Relaxed structures: Pm-3n W(100) on Fm-3m SnTe(100)

4 cells of W(100) on 5 of SnTe(100), with [001] along [01-3]; the film is strained by −0.5% and −0.5% in the plane and +0.4% along its normal. The learned potential PET-MAD placed the film on the substrate, for up to three pairs of terminations. DFT then relaxed up to 6 Å on each side of the interface, with the rest of the substrate held and the rest of the film rigid, and the same atoms of each slab alone.

The interface (Sn35Te35W80), relaxed in r2SCAN+rVV10:
150
Lattice="4.4811 8.9622 0 -8.9622 4.4811 0 0 0 46.08" pbc="T T F"
Te -2.251 2.232 6.681
Te -6.732 6.713 6.681
Te -2.25 6.714 6.681
Te 2.231 6.714 6.681
Te -2.251 11.195 6.681
Sn 0 0.02 6.785
Sn -4.481 4.501 6.785
Sn 0 4.501 6.785
Sn -4.481 8.982 6.785
Sn 0 8.982 6.785
Sn -2.249 2.244 9.703
Sn -6.73 6.725 9.703
Sn -2.249 6.725 9.703
Sn 2.232 6.725 9.703
Sn -2.249 11.206 9.703
Te -4.497 4.472 9.769
Te -0.016 4.472 9.769
Te -4.497 8.953 9.769
Te -0.016 8.953 9.769
Te 4.465 8.953 9.769
Sn 0 0 13.003
Te -2.24 2.24 13.003
Sn -4.481 4.481 13.003
Sn 0 4.481 13.003
Te -6.722 6.722 13.003
Te -2.24 6.722 13.003
Te 2.24 6.722 13.003
Sn -4.481 8.962 13.003
Sn 0 8.962 13.003
Te -2.24 11.203 13.003
Te 0 0 16.171
Sn -2.24 2.24 16.171
Te -4.481 4.481 16.171
Te 0 4.481 16.171
Sn -6.722 6.722 16.171
Sn -2.24 6.722 16.171
Sn 2.24 6.722 16.171
Te -4.481 8.962 16.171
Te 0 8.962 16.171
Sn -2.24 11.203 16.171
Sn 0 0 19.34
Te -2.24 2.24 19.34
Sn -4.481 4.481 19.34
Sn 0 4.481 19.34
Te -6.722 6.722 19.34
Te -2.24 6.722 19.34
Te 2.24 6.722 19.34
Sn -4.481 8.962 19.34
Sn 0 8.962 19.34
Te -2.24 11.203 19.34
Sn -6.539 6.82 22.294
Te -4.485 4.503 22.367
Te 0.003 4.477 22.437
Sn -2.099 6.72 22.39
Sn 2.347 6.731 22.377
Te 4.454 8.931 22.4
Sn -2.093 11.208 22.446
Te -4.476 8.995 22.512
Te -0.002 8.969 22.49
Sn -2.097 2.236 22.554
Te -7.283 5.803 25.12
Sn -2.058 11.035 25.571
Sn -1.055 2.215 25.682
Te 2.009 5.892 25.949
Te -2.437 8.083 25.933
Te -4.293 4.095 26.01
Sn -1.305 5.069 26.446
Sn -5.888 7.487 26.711
Te 0.822 9.422 26.671
Sn -4.436 12.136 26.662
W -7.595 5.391 28.051
W -3.126 3.022 28.227
W -0.908 7.554 28.18
W -5.368 9.792 28.235
W -1.372 0.801 28.318
W -6.018 3.139 28.319
W 1.925 7.529 28.344
W -2.657 9.897 28.296
W -0.353 3.088 28.427
W -4.788 5.333 28.42
W 0.758 5.319 28.407
W -3.684 7.572 28.383
W -2.025 5.318 29.373
W -6.535 7.528 29.435
W 0.175 9.813 29.364
W -4.24 12.055 29.473
W -6.498 4.755 30.745
W -1.99 8.11 30.731
W 0.238 1.376 30.766
W -2.017 2.502 30.775
W -4.236 3.625 30.752
W 0.219 4.197 30.81
W 2.491 5.869 30.777
W -4.256 6.444 30.81
W 0.24 6.998 30.764
W 2.462 8.678 30.771
W -4.252 9.236 30.77
W -2.013 10.922 30.766
W -2.015 5.317 31.969
W -6.496 7.553 31.997
W 0.226 9.792 31.977
W -4.253 12.035 32.003
W -1.453 0.83 33.282
W -5.935 3.07 33.282
W -3.134 3.07 33.282
W -0.333 3.07 33.282
W -7.615 5.311 33.282
W -4.814 5.311 33.282
W 0.787 5.311 33.282
W -3.694 7.551 33.282
W -0.893 7.551 33.282
W 1.907 7.551 33.282
W -5.375 9.792 33.282
W -2.574 9.792 33.282
W -2.013 5.309 34.524
W -6.494 7.55 34.524
W 0.228 9.791 34.524
W -4.253 12.031 34.524
W 0.238 1.386 35.816
W -2.018 2.513 35.817
W -4.243 3.626 35.816
W 0.229 4.192 35.793
W -6.499 4.754 35.817
W 2.479 5.867 35.816
W -4.252 6.433 35.793
W 0.223 6.994 35.817
W -2.002 8.107 35.816
W 2.469 8.674 35.793
W -4.258 9.235 35.817
W -2.012 10.914 35.793
W -2.012 5.311 37.067
W -6.494 7.552 37.067
W 0.228 9.792 37.067
W -4.253 12.033 37.067
W -1.447 0.839 38.249
W -5.928 3.08 38.249
W 0.793 5.32 38.249
W -3.688 7.561 38.249
W -0.334 3.063 38.252
W -4.815 5.304 38.252
W 1.906 7.544 38.252
W -2.575 9.785 38.252
W -3.132 3.073 38.489
W -7.613 5.314 38.489
W -0.892 7.554 38.489
W -5.373 9.795 38.489
W -2.014 5.314 39.455
W -6.495 7.554 39.455
W 0.227 9.795 39.455
W -4.254 12.036 39.455

The strained slab of Pm-3n W(100) alone (W80), relaxed in r2SCAN+rVV10:
80
Lattice="4.4811 8.9622 0 -8.9622 4.4811 0 0 0 25.6" pbc="T T F"
W -3.12 3.078 7.202
W -7.601 5.318 7.202
W -0.879 7.559 7.202
W -5.36 9.799 7.202
W -1.434 0.849 7.331
W -5.915 3.09 7.331
W -0.325 3.067 7.331
W -4.806 5.307 7.331
W 0.807 5.33 7.331
W 1.915 7.548 7.331
W -3.674 7.571 7.331
W -2.566 9.788 7.331
W -2 5.318 8.217
W -6.481 7.559 8.217
W 0.24 9.799 8.217
W -4.241 12.04 8.217
W 0.251 1.392 9.687
W -2.011 2.523 9.687
W -4.23 3.632 9.687
W 0.24 4.198 9.707
W -6.492 4.763 9.687
W 2.492 5.873 9.687
W -4.241 6.439 9.707
W 0.23 7.004 9.687
W -1.989 8.114 9.687
W 2.481 8.679 9.707
W -4.251 9.245 9.687
W -2 10.92 9.707
W -2 5.318 10.877
W -6.481 7.559 10.877
W 0.241 9.799 10.877
W -4.24 12.04 10.877
W -1.44 0.837 12.193
W -5.921 3.078 12.193
W -3.12 3.078 12.193
W -0.319 3.078 12.193
W -7.601 5.318 12.193
W -4.801 5.318 12.193
W 0.801 5.318 12.193
W -3.68 7.559 12.193
W -0.88 7.559 12.193
W 1.921 7.559 12.193
W -5.361 9.799 12.193
W -2.56 9.799 12.193
W -1.999 5.317 13.435
W -6.48 7.558 13.435
W 0.241 9.798 13.435
W -4.24 12.039 13.435
W 0.252 1.393 14.727
W -2.004 2.521 14.728
W -4.229 3.634 14.727
W 0.242 4.2 14.704
W -6.485 4.761 14.728
W 2.492 5.874 14.727
W -4.239 6.44 14.704
W 0.236 7.002 14.728
W -1.989 8.115 14.727
W 2.483 8.681 14.704
W -4.245 9.242 14.728
W -1.998 10.921 14.704
W -1.999 5.319 15.978
W -6.48 7.559 15.978
W 0.242 9.8 15.978
W -4.239 12.04 15.978
W -1.434 0.847 17.16
W -5.915 3.087 17.16
W -0.32 3.07 17.163
W -4.801 5.311 17.163
W 0.807 5.328 17.16
W -3.674 7.568 17.16
W 1.92 7.552 17.163
W -2.561 9.792 17.163
W -3.118 3.08 17.4
W -7.599 5.321 17.4
W -0.878 7.561 17.4
W -5.359 9.802 17.4
W -2 5.321 18.365
W -6.481 7.562 18.365
W 0.24 9.802 18.365
W -4.24 12.043 18.365

The interface (Sn35Te35W80), relaxed in r2SCAN+rVV10:
150
Lattice="4.4811 8.9622 0 -8.9622 4.4811 0 0 0 46.08" pbc="T T F"
Te -2.251 2.232 6.776
Te -6.732 6.713 6.776
Te -2.25 6.714 6.776
Te 2.231 6.714 6.776
Te -2.251 11.195 6.776
Sn 0 0.02 6.88
Sn -4.481 4.501 6.88
Sn 0 4.501 6.88
Sn -4.481 8.982 6.88
Sn 0 8.982 6.88
Sn -2.249 2.244 9.797
Sn -6.73 6.725 9.797
Sn -2.249 6.725 9.797
Sn 2.232 6.725 9.797
Sn -2.249 11.206 9.797
Te -4.497 4.472 9.863
Te -0.016 4.472 9.863
Te -4.497 8.953 9.863
Te -0.016 8.953 9.863
Te 4.465 8.953 9.863
Sn 0 0 13.097
Te -2.24 2.24 13.097
Sn -4.481 4.481 13.097
Sn 0 4.481 13.097
Te -6.722 6.722 13.097
Te -2.24 6.722 13.097
Te 2.24 6.722 13.097
Sn -4.481 8.962 13.097
Sn 0 8.962 13.097
Te -2.24 11.203 13.097
Te 0 0 16.265
Sn -2.24 2.24 16.265
Te -4.481 4.481 16.265
Te 0 4.481 16.265
Sn -6.722 6.722 16.265
Sn -2.24 6.722 16.265
Sn 2.24 6.722 16.265
Te -4.481 8.962 16.265
Te 0 8.962 16.265
Sn -2.24 11.203 16.265
Sn 0 0 19.434
Te -2.24 2.24 19.434
Sn -4.481 4.481 19.434
Sn 0 4.481 19.434
Te -6.722 6.722 19.434
Te -2.24 6.722 19.434
Te 2.24 6.722 19.434
Sn -4.481 8.962 19.434
Sn 0 8.962 19.434
Te -2.24 11.203 19.434
Sn -2.272 2.092 22.418
Sn -2.316 6.598 22.447
Te 0.028 4.495 22.454
Sn -6.752 6.614 22.468
Sn 2.228 6.616 22.492
Te 0.026 8.993 22.468
Sn -2.284 11.073 22.518
Te -8.949 4.476 22.583
Te -4.486 4.476 22.561
Te -4.476 8.958 22.583
Te -1.91 3.356 25.354
Te -1.03 7.214 25.382
Te 2.954 7.339 26.522
Sn -2.348 9.894 26.455
Sn -0.404 1.09 26.582
Te -5.83 7.889 26.607
Sn 0.767 10.106 26.586
Te -5.882 3.826 26.699
Sn 0.344 4.866 26.707
Sn -3.38 6.025 26.697
W -2.494 3.469 28.034
W -0.375 7.859 27.997
W -4.713 10.013 28.049
W -7.064 5.833 28.07
W 1.92 6.801 29.119
W -0.328 2.345 29.199
W -4.764 4.543 29.198
W -2.509 8.991 29.188
W -2.544 11.827 29.249
W 1.954 4.002 29.318
W -4.778 7.341 29.303
W 4.172 8.46 29.276
W 1.922 9.596 29.275
W -0.292 10.711 29.29
W -0.309 5.124 29.369
W -2.536 6.213 29.37
W -2.537 3.437 30.54
W -7.036 5.658 30.529
W -0.292 7.899 30.516
W -4.776 10.161 30.514
W -0.859 1.193 31.747
W -5.345 3.435 31.736
W 2.497 7.903 31.725
W -1.991 10.142 31.741
W 0.26 3.42 31.772
W -4.224 5.667 31.774
W -1.421 5.671 31.822
W 1.383 5.674 31.758
W -5.905 7.908 31.77
W -3.104 7.918 31.772
W 0.815 10.149 31.762
W -3.664 12.389 31.765
W -0.299 7.915 33.047
W -2.551 3.423 33.056
W -7.019 5.665 33.058
W -4.789 10.154 33.054
W -0.304 2.309 34.295
W 1.936 3.989 34.295
W -4.785 4.55 34.295
W -0.304 5.11 34.295
W -2.545 6.23 34.295
W 1.936 6.79 34.295
W -4.785 7.35 34.295
W 4.177 8.47 34.295
W -2.545 9.031 34.295
W 1.936 9.591 34.295
W -0.304 10.711 34.295
W -2.545 11.831 34.295
W -2.543 3.43 35.596
W -7.025 5.671 35.596
W -0.303 7.911 35.596
W -4.784 10.152 35.596
W -0.861 1.195 36.781
W -5.342 3.435 36.781
W 0.252 3.419 36.781
W -4.229 5.659 36.781
W -1.424 5.671 36.771
W 1.379 5.676 36.781
W -5.905 7.911 36.771
W -3.101 7.917 36.781
W 2.492 7.9 36.781
W -1.989 10.14 36.781
W 0.817 10.152 36.771
W -3.664 12.393 36.771
W -2.542 3.429 38.243
W -7.023 5.67 38.243
W -0.302 7.911 38.243
W -4.783 10.151 38.243
W 1.945 3.994 39.121
W -0.296 5.103 39.119
W -2.536 6.235 39.121
W -4.777 7.344 39.119
W 4.185 8.475 39.121
W 1.945 9.584 39.119
W -0.296 10.716 39.121
W -2.536 11.825 39.119
W -0.301 2.314 39.248
W -4.782 4.554 39.248
W 1.939 6.795 39.248
W -2.542 9.035 39.248

The strained slab of Pm-3n W(100) alone (W80), relaxed in r2SCAN+rVV10:
80
Lattice="4.4811 8.9622 0 -8.9622 4.4811 0 0 0 25.6" pbc="T T F"
W -2.515 3.447 7.242
W -6.996 5.688 7.242
W -0.274 7.928 7.242
W -4.756 10.169 7.242
W -0.274 2.327 8.245
W -4.755 4.568 8.245
W 1.966 6.808 8.245
W -2.515 9.049 8.245
W 1.976 4.002 8.402
W -0.283 5.132 8.402
W -2.505 6.243 8.402
W -4.764 7.372 8.402
W 4.216 8.484 8.402
W 1.957 9.613 8.402
W -0.265 10.724 8.402
W -2.524 11.854 8.402
W -2.515 3.447 9.628
W -6.996 5.687 9.628
W -0.275 7.928 9.628
W -4.755 10.168 9.628
W -0.833 1.21 10.847
W 0.284 3.443 10.847
W -5.314 3.45 10.847
W -4.197 5.684 10.847
W 1.407 5.691 10.847
W -3.074 7.932 10.847
W 2.524 7.924 10.847
W -1.957 10.165 10.847
W -1.395 5.687 10.902
W -5.876 7.928 10.902
W 0.846 10.169 10.902
W -3.635 12.409 10.902
W -2.515 3.447 12.187
W -6.996 5.688 12.187
W -0.275 7.928 12.187
W -4.756 10.169 12.187
W -0.275 2.327 13.404
W 1.966 4.007 13.404
W -4.756 4.567 13.404
W -0.275 5.127 13.404
W -2.515 6.248 13.404
W 1.966 6.808 13.404
W -4.756 7.368 13.404
W 4.206 8.488 13.404
W -2.515 9.048 13.404
W 1.966 9.609 13.404
W -0.275 10.729 13.404
W -2.515 11.849 13.404
W -2.514 3.448 14.705
W -6.995 5.688 14.705
W -0.274 7.929 14.705
W -4.755 10.17 14.705
W -0.832 1.213 15.89
W 0.281 3.437 15.89
W -5.313 3.453 15.89
W -4.2 5.677 15.89
W -1.394 5.689 15.88
W 1.409 5.694 15.89
W -5.875 7.929 15.88
W -3.072 7.934 15.89
W 2.521 7.918 15.89
W -1.96 10.158 15.89
W 0.846 10.17 15.88
W -3.635 12.41 15.88
W -2.513 3.447 17.352
W -6.994 5.688 17.352
W -0.272 7.928 17.352
W -4.753 10.169 17.352
W 1.974 4.012 18.23
W -0.267 5.121 18.228
W -2.507 6.253 18.23
W -4.748 7.362 18.228
W 4.215 8.493 18.23
W 1.974 9.602 18.228
W -0.266 10.734 18.23
W -2.507 11.843 18.228
W -0.272 2.331 18.358
W -4.753 4.572 18.358
W 1.968 6.813 18.358
W -2.513 9.053 18.358
